Relaxed structures from a DFT study of ZnEt2 adsorbed on chlorinated monoclinic HfO2(-111), with 2.3 terminal Cl and 6.9 bridging Cl per nm²

They can include metastable forms and reference structures, such as a clean host or a free molecule. Learned potentials proposed many of the starting structures, and made any amorphous part.

A slab (C4Cl24H10Hf36O60Zn), relaxed in r2SCAN+rVV10 with the first 42 atoms held:
135
Lattice="11.8704 0 0 -4.9449 11.0328 0 0 0 35" pbc="T T F"
Cl 4.511 2.11 5
Cl -1.092 5.788 5.001
Cl 5.171 9.465 5
Cl -0.351 2.509 5.469
Cl 5.913 6.187 5.468
Cl 0.31 9.863 5.469
Cl 7.944 3.608 5.684
Cl 2.34 7.286 5.684
Cl -3.265 10.963 5.684
Cl 7.888 0.628 5.99
Cl 2.283 4.305 5.99
Cl -3.322 7.982 5.99
O 10.39 0.469 7.192
Hf 9.594 2.335 7.177
O 4.785 4.146 7.191
Hf 3.989 6.012 7.177
O -0.821 7.824 7.192
Hf -1.616 9.69 7.177
Hf 3.752 2.41 7.281
Hf -1.853 6.087 7.281
Hf 4.412 9.765 7.281
O 4.139 0.48 7.472
O -1.466 4.158 7.473
O 4.799 7.835 7.473
Hf 6.124 0.074 7.667
Hf 0.519 3.752 7.667
Hf 6.784 7.429 7.666
O 1.78 2.051 7.759
O 8.045 5.729 7.76
O 2.44 9.406 7.759
Hf 0.452 0.42 7.875
Hf 6.717 4.098 7.874
Hf 1.112 7.775 7.874
O 5.896 2.092 8.122
O 0.29 5.77 8.122
O 6.556 9.447 8.122
O -0.585 2.196 8.509
O 5.681 5.873 8.509
O 0.076 9.551 8.509
O 8.383 2.891 8.671
O 2.777 6.569 8.671
O -2.828 10.246 8.671
O 3.761 2.921 9.389
O -1.846 6.599 9.388
O 4.42 10.275 9.388
O 6.624 0.19 9.747
O 1.019 3.868 9.747
O 7.283 7.545 9.748
O 0.229 0.288 9.986
O 6.494 3.966 9.985
O 0.889 7.644 9.986
Hf 5.44 2.031 10.282
Hf -0.168 5.711 10.284
Hf 6.099 9.387 10.284
O -1.414 4.087 10.448
O 4.192 0.409 10.45
O 4.851 7.763 10.451
Hf -0.274 2.315 10.622
Hf 5.992 5.993 10.623
Hf 0.387 9.67 10.623
Hf 8.527 3.478 10.666
Hf 2.922 7.154 10.667
Hf -2.682 10.832 10.667
O 9.672 1.691 10.828
O 4.067 5.367 10.83
O -1.538 9.047 10.829
Hf 8.431 0.061 10.981
Hf 2.821 3.739 10.979
Hf -2.781 7.417 10.982
O 1.755 1.819 11.294
O 8.019 5.498 11.295
O 2.415 9.174 11.295
O 7.239 1.909 11.514
O 1.633 5.586 11.516
O -3.972 9.264 11.517
O 4.496 2.84 11.885
O -1.109 6.52 11.884
O 5.157 10.197 11.883
O -0.123 2.906 12.64
O 6.14 6.582 12.645
O 0.535 10.26 12.643
O 8.847 3.588 12.748
O 3.241 7.261 12.752
O -2.366 10.941 12.752
O 7.977 0.001 13.144
O 2.372 3.678 13.142
O -3.235 7.357 13.146
Hf 1.544 1.677 13.41
Hf 7.812 5.356 13.413
Hf 2.207 9.033 13.412
O 0.207 0.057 13.508
O 6.473 3.739 13.499
O 0.868 7.414 13.506
Hf 7.735 2.023 13.567
Hf 2.126 5.7 13.57
Hf -3.48 9.378 13.572
O 9.719 1.622 13.805
O 4.11 5.295 13.819
O -1.495 8.979 13.814
Hf 4.501 3.364 13.978
Hf -1.106 7.047 13.994
Hf 5.159 10.724 13.994
O 3.457 1.628 14.123
Hf -1.355 3.445 14.136
O -2.145 5.308 14.118
Hf 4.91 7.119 14.141
O 4.122 8.983 14.117
Hf -0.693 10.798 14.141
Cl 5.985 1.473 15.245
Cl 0.376 5.146 15.257
Cl 6.646 8.818 15.267
Cl 0.317 2.171 15.599
Cl 6.576 5.838 15.61
Cl 0.985 9.528 15.602
Cl 8.589 3.254 15.808
Cl 2.982 6.932 15.815
Cl -2.626 10.611 15.817
Cl 3.767 3.659 16.291
Cl -1.814 7.344 16.29
Cl 4.45 11.024 16.289
H 4.799 0.351 17.506
H 1.315 4.145 17.748
H 5.962 2.62 17.969
H 6.948 1.227 18.417
C 4.787 0.843 18.486
H 0.57 1.793 18.478
C 6.011 1.753 18.634
Zn 3.058 1.693 18.682
C 1.073 3.882 18.779
C 1.291 2.39 19.049
H 0.037 4.188 18.962
H 4.848 0.019 19.206
H 1.708 4.504 19.414
H 6.092 2.144 19.651
H 1.074 2.171 20.101

A slab (C4Cl24H10Hf36O60Zn), relaxed in r2SCAN+rVV10 with the first 42 atoms held:
135
Lattice="11.8704 0 0 -4.9449 11.0328 0 0 0 35" pbc="T T F"
Cl 4.511 2.11 5
Cl -1.092 5.788 5.001
Cl 5.171 9.465 5
Cl -0.351 2.509 5.469
Cl 5.913 6.187 5.468
Cl 0.31 9.863 5.469
Cl 7.944 3.608 5.684
Cl 2.34 7.286 5.684
Cl -3.265 10.963 5.684
Cl 7.888 0.628 5.99
Cl 2.283 4.305 5.99
Cl -3.322 7.982 5.99
O 10.39 0.469 7.192
Hf 9.594 2.335 7.177
O 4.785 4.146 7.191
Hf 3.989 6.012 7.177
O -0.821 7.824 7.192
Hf -1.616 9.69 7.177
Hf 3.752 2.41 7.281
Hf -1.853 6.087 7.281
Hf 4.412 9.765 7.281
O 4.139 0.48 7.472
O -1.466 4.158 7.473
O 4.799 7.835 7.473
Hf 6.124 0.074 7.667
Hf 0.519 3.752 7.667
Hf 6.784 7.429 7.666
O 1.78 2.051 7.759
O 8.045 5.729 7.76
O 2.44 9.406 7.759
Hf 0.452 0.42 7.875
Hf 6.717 4.098 7.874
Hf 1.112 7.775 7.874
O 5.896 2.092 8.122
O 0.29 5.77 8.122
O 6.556 9.447 8.122
O -0.585 2.196 8.509
O 5.681 5.873 8.509
O 0.076 9.551 8.509
O 8.383 2.891 8.671
O 2.777 6.569 8.671
O -2.828 10.246 8.671
O 3.759 2.921 9.389
O -1.845 6.598 9.389
O 4.42 10.276 9.388
O 6.624 0.19 9.748
O 1.019 3.868 9.748
O 7.284 7.545 9.747
O 0.23 0.289 9.986
O 6.495 3.966 9.985
O 0.889 7.644 9.986
Hf 5.438 2.033 10.284
Hf -0.166 5.71 10.284
Hf 6.097 9.387 10.283
O 4.192 0.409 10.45
O -1.413 4.087 10.452
O 4.851 7.764 10.451
Hf -0.273 2.315 10.623
Hf 5.992 5.992 10.622
Hf 0.388 9.67 10.621
Hf 8.528 3.477 10.667
Hf 2.922 7.153 10.668
Hf -2.682 10.833 10.667
O 9.673 1.691 10.829
O 4.067 5.369 10.828
O -1.538 9.046 10.83
Hf 8.43 0.061 10.982
Hf 2.825 3.739 10.983
Hf -2.782 7.417 10.98
O 1.754 1.82 11.297
O 8.02 5.497 11.294
O 2.415 9.174 11.295
O 7.239 1.908 11.516
O 1.633 5.585 11.519
O -3.972 9.264 11.515
O 4.496 2.842 11.885
O -1.108 6.522 11.886
O 5.157 10.198 11.883
O -0.123 2.906 12.643
O 6.142 6.582 12.641
O 0.536 10.26 12.641
O 8.846 3.587 12.75
O 3.238 7.262 12.752
O -2.364 10.94 12.75
O 7.976 0 13.145
O 2.369 3.678 13.148
O -3.233 7.357 13.142
Hf 1.548 1.678 13.412
Hf 7.811 5.355 13.411
Hf 2.208 9.032 13.412
O 0.208 0.06 13.508
O 6.474 3.736 13.503
O 0.866 7.412 13.509
Hf 7.733 2.022 13.57
Hf 2.126 5.699 13.575
Hf -3.481 9.378 13.566
O 9.717 1.622 13.809
O 4.111 5.299 13.808
O -1.496 8.979 13.819
Hf 4.501 3.368 13.994
Hf -1.108 7.047 13.988
Hf 5.16 10.723 13.994
O 3.465 1.627 14.116
Hf -1.355 3.443 14.138
O -2.143 5.307 14.116
Hf 4.912 7.12 14.137
O 4.123 8.983 14.114
Hf -0.689 10.799 14.137
Cl 5.99 1.47 15.261
Cl 0.374 5.153 15.273
Cl 6.646 8.817 15.258
Cl 0.314 2.171 15.608
Cl 6.574 5.837 15.601
Cl 0.979 9.525 15.602
Cl 8.592 3.258 15.813
Cl 2.987 6.935 15.813
Cl -2.63 10.622 15.805
Cl 3.779 3.661 16.288
Cl -1.853 7.343 16.291
Cl 4.447 11.015 16.289
H 4.394 0.644 17.583
H 7.359 7.502 17.853
H 7.021 10.078 17.938
H -0.184 9.186 18.241
C 4.791 0.304 18.545
H 5.884 0.369 18.482
H 5.804 7.995 18.526
C 6.89 8.042 18.678
C 7.395 9.486 18.782
Zn -2.55 9.678 18.827
C -0.634 9.928 18.91
H 4.467 1.045 19.28
H 7.109 7.474 19.585
H 6.971 9.963 19.672
H -0.282 9.669 19.914

A slab (C4Cl24H10Hf36O60Zn), relaxed in r2SCAN+rVV10 with the first 42 atoms held:
135
Lattice="11.8704 0 0 -4.9449 11.0328 0 0 0 35" pbc="T T F"
Cl 4.511 2.11 5
Cl -1.092 5.788 5.001
Cl 5.171 9.465 5
Cl -0.351 2.509 5.469
Cl 5.913 6.187 5.468
Cl 0.31 9.863 5.469
Cl 7.944 3.608 5.684
Cl 2.34 7.286 5.684
Cl -3.265 10.963 5.684
Cl 7.888 0.628 5.99
Cl 2.283 4.305 5.99
Cl -3.322 7.982 5.99
O 10.39 0.469 7.192
Hf 9.594 2.335 7.177
O 4.785 4.146 7.191
Hf 3.989 6.012 7.177
O -0.821 7.824 7.192
Hf -1.616 9.69 7.177
Hf 3.752 2.41 7.281
Hf -1.853 6.087 7.281
Hf 4.412 9.765 7.281
O 4.139 0.48 7.472
O -1.466 4.158 7.473
O 4.799 7.835 7.473
Hf 6.124 0.074 7.667
Hf 0.519 3.752 7.667
Hf 6.784 7.429 7.666
O 1.78 2.051 7.759
O 8.045 5.729 7.76
O 2.44 9.406 7.759
Hf 0.452 0.42 7.875
Hf 6.717 4.098 7.874
Hf 1.112 7.775 7.874
O 5.896 2.092 8.122
O 0.29 5.77 8.122
O 6.556 9.447 8.122
O -0.585 2.196 8.509
O 5.681 5.873 8.509
O 0.076 9.551 8.509
O 8.383 2.891 8.671
O 2.777 6.569 8.671
O -2.828 10.246 8.671
O 3.76 2.922 9.388
O -1.846 6.598 9.388
O 4.421 10.276 9.389
O 6.625 0.19 9.747
O 1.019 3.868 9.748
O 7.284 7.545 9.747
O 0.229 0.289 9.986
O 6.495 3.966 9.986
O 0.889 7.643 9.985
Hf 5.438 2.033 10.285
Hf -0.167 5.71 10.284
Hf 6.1 9.386 10.282
O 4.191 0.41 10.447
O -1.414 4.086 10.452
O 4.852 7.764 10.451
Hf -0.273 2.316 10.623
Hf 5.993 5.992 10.623
Hf 0.386 9.67 10.621
Hf 8.527 3.476 10.668
Hf 2.923 7.154 10.667
Hf -2.683 10.834 10.666
O 9.672 1.69 10.83
O 4.067 5.369 10.829
O -1.539 9.047 10.827
Hf 8.427 0.062 10.979
Hf 2.824 3.739 10.982
Hf -2.78 7.416 10.982
O 1.754 1.821 11.295
O 8.02 5.496 11.296
O 2.416 9.174 11.293
O 7.238 1.908 11.517
O 1.634 5.585 11.517
O -3.971 9.264 11.514
O 4.497 2.843 11.885
O -1.108 6.521 11.883
O 5.156 10.195 11.885
O -0.124 2.904 12.644
O 6.14 6.581 12.643
O 0.538 10.263 12.637
O -2.364 10.944 12.748
O 8.845 3.582 12.752
O 3.24 7.263 12.752
O 7.977 0 13.142
O 2.371 3.679 13.147
O -3.234 7.355 13.144
Hf 1.548 1.678 13.413
Hf 7.813 5.355 13.413
Hf 2.206 9.033 13.408
O 0.208 0.061 13.5
O 6.473 3.734 13.51
O 0.868 7.411 13.506
Hf 7.731 2.021 13.573
Hf 2.126 5.7 13.572
Hf -3.476 9.378 13.567
O 9.716 1.619 13.818
O 4.11 5.301 13.817
O -1.491 8.978 13.8
Hf 4.5 3.37 13.997
Hf -1.105 7.047 13.994
Hf 5.161 10.719 13.979
O 3.464 1.629 14.117
Hf -1.354 3.442 14.14
O -2.14 5.305 14.113
Hf 4.912 7.121 14.141
O 4.118 8.984 14.122
Hf -0.693 10.799 14.134
Cl 6.643 8.829 15.246
Cl 5.987 1.464 15.27
Cl 0.381 5.143 15.27
Cl 0.311 2.162 15.609
Cl 6.591 5.85 15.602
Cl 0.972 9.519 15.59
Cl 8.591 3.261 15.814
Cl 2.985 6.936 15.822
Cl -2.62 10.609 15.807
Cl 3.788 3.666 16.291
Cl -1.822 7.348 16.285
Cl 4.418 11.021 16.287
H 5.562 7.671 17.551
H 6.659 9.997 17.936
H 0.871 8.067 18.11
H 1.79 10.48 18.171
H 7.678 8.645 18.429
C 5.527 8.207 18.506
C 6.728 9.152 18.627
Zn 3.784 9.037 18.653
C 0.909 8.678 19.015
C 2.01 9.745 18.953
H -0.087 9.115 19.141
H 5.599 7.418 19.264
H 6.796 9.579 19.631
H 1.064 7.991 19.85
H 2.023 10.314 19.89

A slab (C4Cl24H10Hf36O60Zn), relaxed in r2SCAN+rVV10 with the first 42 atoms held:
135
Lattice="11.8704 0 0 -4.9449 11.0328 0 0 0 35" pbc="T T F"
Cl 4.511 2.11 5
Cl -1.092 5.788 5.001
Cl 5.171 9.465 5
Cl -0.351 2.509 5.469
Cl 5.913 6.187 5.468
Cl 0.31 9.863 5.469
Cl 7.944 3.608 5.684
Cl 2.34 7.286 5.684
Cl -3.265 10.963 5.684
Cl 7.888 0.628 5.99
Cl 2.283 4.305 5.99
Cl -3.322 7.982 5.99
O 10.39 0.469 7.192
Hf 9.594 2.335 7.177
O 4.785 4.146 7.191
Hf 3.989 6.012 7.177
O -0.821 7.824 7.192
Hf -1.616 9.69 7.177
Hf 3.752 2.41 7.281
Hf -1.853 6.087 7.281
Hf 4.412 9.765 7.281
O 4.139 0.48 7.472
O -1.466 4.158 7.473
O 4.799 7.835 7.473
Hf 6.124 0.074 7.667
Hf 0.519 3.752 7.667
Hf 6.784 7.429 7.666
O 1.78 2.051 7.759
O 8.045 5.729 7.76
O 2.44 9.406 7.759
Hf 0.452 0.42 7.875
Hf 6.717 4.098 7.874
Hf 1.112 7.775 7.874
O 5.896 2.092 8.122
O 0.29 5.77 8.122
O 6.556 9.447 8.122
O -0.585 2.196 8.509
O 5.681 5.873 8.509
O 0.076 9.551 8.509
O 8.383 2.891 8.671
O 2.777 6.569 8.671
O -2.828 10.246 8.671
O 3.76 2.922 9.389
O -1.845 6.599 9.388
O 4.42 10.276 9.387
O 6.624 0.19 9.748
O 1.02 3.868 9.748
O 7.284 7.546 9.747
O 0.23 0.29 9.986
O 6.494 3.966 9.985
O 0.889 7.644 9.986
Hf 5.439 2.031 10.283
Hf -0.167 5.711 10.285
Hf 6.099 9.386 10.283
O 4.192 0.409 10.449
O -1.413 4.087 10.449
O 4.85 7.764 10.449
Hf -0.273 2.316 10.623
Hf 5.992 5.993 10.622
Hf 0.387 9.671 10.624
Hf 8.529 3.479 10.665
Hf 2.922 7.154 10.667
Hf -2.683 10.833 10.668
O 9.673 1.692 10.83
O 4.067 5.367 10.831
O -1.538 9.047 10.828
Hf 8.431 0.06 10.979
Hf 2.823 3.738 10.982
Hf -2.781 7.418 10.981
O 1.754 1.821 11.297
O 8.02 5.498 11.292
O 2.414 9.174 11.296
O 7.24 1.91 11.512
O 1.632 5.584 11.518
O -3.971 9.265 11.515
O 4.495 2.836 11.887
O -1.109 6.519 11.885
O 5.157 10.196 11.882
O -0.123 2.908 12.645
O 6.139 6.584 12.638
O 0.534 10.261 12.644
O 8.85 3.589 12.749
O 3.239 7.261 12.751
O -2.364 10.945 12.752
O 7.978 0.002 13.141
O 2.373 3.677 13.15
O -3.236 7.357 13.145
Hf 1.546 1.677 13.415
Hf 7.814 5.359 13.408
Hf 2.205 9.034 13.413
O 0.205 0.059 13.504
O 6.474 3.739 13.498
O 0.868 7.412 13.51
Hf 7.735 2.025 13.561
Hf 2.126 5.7 13.571
Hf -3.48 9.379 13.572
O 9.717 1.624 13.813
O 4.11 5.296 13.818
O -1.494 8.977 13.805
Hf 4.504 3.365 13.986
Hf -1.106 7.048 13.995
Hf 5.157 10.724 13.991
O 3.454 1.631 14.14
Hf -1.353 3.444 14.14
O -2.143 5.307 14.123
Hf 4.911 7.121 14.136
O 4.12 8.983 14.113
Hf -0.696 10.798 14.143
Cl 5.991 1.464 15.234
Cl 0.384 5.142 15.269
Cl 6.638 8.822 15.263
Cl 0.313 2.165 15.61
Cl 6.59 5.85 15.592
Cl 0.978 9.528 15.606
Cl 8.583 3.254 15.818
Cl 2.989 6.933 15.815
Cl -2.642 10.596 15.799
Cl 3.852 3.668 16.315
Cl -1.808 7.348 16.291
Cl 4.439 11.019 16.286
H 4.256 0.952 17.461
H 6.812 0.794 17.854
H 8.218 5.399 18.002
H 5.662 5.511 18.279
H -0.222 10.51 18.313
C 4.713 0.571 18.378
C 6.108 1.159 18.61
Zn 6.179 3.093 18.7
C 6.306 4.999 19.001
C 7.727 5.573 18.962
H 7.741 6.655 19.131
H 4.024 0.835 19.184
H 6.505 0.791 19.564
H 8.364 5.122 19.727
H 5.857 5.197 19.982

A slab (C4Cl24H10Hf36O60Zn), relaxed in r2SCAN+rVV10 with the first 42 atoms held:
135
Lattice="11.8704 0 0 -4.9449 11.0328 0 0 0 35" pbc="T T F"
Cl 4.511 2.11 5
Cl -1.092 5.788 5.001
Cl 5.171 9.465 5
Cl -0.351 2.509 5.469
Cl 5.913 6.187 5.468
Cl 0.31 9.863 5.469
Cl 7.944 3.608 5.684
Cl 2.34 7.286 5.684
Cl -3.265 10.963 5.684
Cl 7.888 0.628 5.99
Cl 2.283 4.305 5.99
Cl -3.322 7.982 5.99
O 10.39 0.469 7.192
Hf 9.594 2.335 7.177
O 4.785 4.146 7.191
Hf 3.989 6.012 7.177
O -0.821 7.824 7.192
Hf -1.616 9.69 7.177
Hf 3.752 2.41 7.281
Hf -1.853 6.087 7.281
Hf 4.412 9.765 7.281
O 4.139 0.48 7.472
O -1.466 4.158 7.473
O 4.799 7.835 7.473
Hf 6.124 0.074 7.667
Hf 0.519 3.752 7.667
Hf 6.784 7.429 7.666
O 1.78 2.051 7.759
O 8.045 5.729 7.76
O 2.44 9.406 7.759
Hf 0.452 0.42 7.875
Hf 6.717 4.098 7.874
Hf 1.112 7.775 7.874
O 5.896 2.092 8.122
O 0.29 5.77 8.122
O 6.556 9.447 8.122
O -0.585 2.196 8.509
O 5.681 5.873 8.509
O 0.076 9.551 8.509
O 8.383 2.891 8.671
O 2.777 6.569 8.671
O -2.828 10.246 8.671
O 3.761 2.918 9.371
O -1.842 6.595 9.382
O 4.417 10.278 9.399
O 1 3.877 9.734
O 7.286 7.548 9.749
O 6.63 0.176 9.759
O 0.23 0.293 9.975
O 6.492 3.969 9.991
O 0.892 7.638 9.986
Hf 5.463 2.01 10.294
Hf -0.169 5.715 10.29
Hf 6.081 9.405 10.276
O 4.214 0.405 10.459
O -1.416 4.092 10.496
O 4.862 7.762 10.466
Hf -0.295 2.314 10.611
Hf 6.001 5.997 10.62
Hf 0.408 9.648 10.646
Hf -2.656 10.852 10.64
Hf 8.512 3.46 10.689
Hf 2.931 7.149 10.668
O 9.673 1.688 10.819
O 4.075 5.368 10.823
O -1.545 9.058 10.84
Hf 2.801 3.767 10.92
Hf 8.42 0.073 11.02
Hf -2.769 7.419 10.96
O 1.744 1.833 11.246
O 8.026 5.503 11.302
O 2.466 9.141 11.28
O 7.249 1.917 11.492
O 1.629 5.58 11.52
O -3.951 9.301 11.481
O 4.436 2.88 11.835
O -1.087 6.561 11.88
O 5.187 10.228 11.893
O -0.165 2.83 12.673
O 6.141 6.563 12.663
O 0.519 10.03 12.653
O 2.656 0.001 12.764
O 8.777 3.561 12.79
O 3.253 7.195 12.769
O 2.375 3.641 13.101
O -3.198 7.402 13.118
O 3 10.979 13.147
Hf 1.519 1.694 13.328
Hf 7.813 5.365 13.407
Hf 2.237 8.983 13.405
O 0.24 0.077 13.525
Hf -3.44 9.422 13.464
O 6.449 3.783 13.551
Hf 2.141 5.652 13.589
O 0.867 7.36 13.603
Hf 7.492 1.988 13.667
Hf 4.506 3.184 13.842
O 9.619 1.587 13.87
O 4.118 5.207 13.943
Hf -1.12 7.131 14.008
Hf 5.149 10.72 14
Hf -1.478 3.422 14.11
O -2.144 5.348 14.099
O 4.202 8.93 14.106
O -1.553 9.104 14.065
Hf 4.92 7.048 14.175
Hf -0.488 10.965 14.196
O 3.251 1.648 14.473
Cl 0.394 4.938 15.221
Cl 6.838 8.898 15.284
Cl 6.633 5.885 15.649
Cl 1.188 9.666 15.585
Cl 5.934 1.7 15.697
Cl 0.365 1.946 15.716
Cl 2.95 6.941 15.829
Cl 8.673 3.284 15.919
Cl 4.487 10.935 16.333
Cl -1.546 7.254 16.383
Zn 2.657 1.834 16.538
Cl 3.576 3.795 16.614
Cl -1.845 10.709 16.599
H 1.772 1.956 18.364
H -4.607 10.909 18.382
H 11.22 1.321 18.592
C 0.135 0.719 19.048
H 4.209 1.702 19.037
C 1.393 1.521 19.32
H -2.296 10.816 19.44
H 1.17 2.415 19.912
H 11.612 0.31 19.982
C 2.51 0.726 19.977
C 3.827 1.486 20.041
H 4.596 0.913 20.56
H 3.711 2.442 20.555
H 2.185 0.455 20.987

The free adsorbate (C4H10Zn), relaxed in r2SCAN+rVV10:
15
C4H10Zn
Zn -0.283 -0.659 0.037
C 2.632 -0.451 -0.065
C 1.462 -1.414 -0.3
H 3.598 -0.925 -0.267
H 2.568 0.43 -0.706
H 2.663 -0.093 0.967
H 1.577 -2.303 0.331
H 1.483 -1.783 -1.331
C -2.14 1.599 0.001
C -2.018 0.116 0.372
H -1.944 1.769 -1.06
H -3.141 1.991 0.207
H -1.434 2.217 0.558
H -2.257 -0.024 1.432
H -2.766 -0.469 -0.175
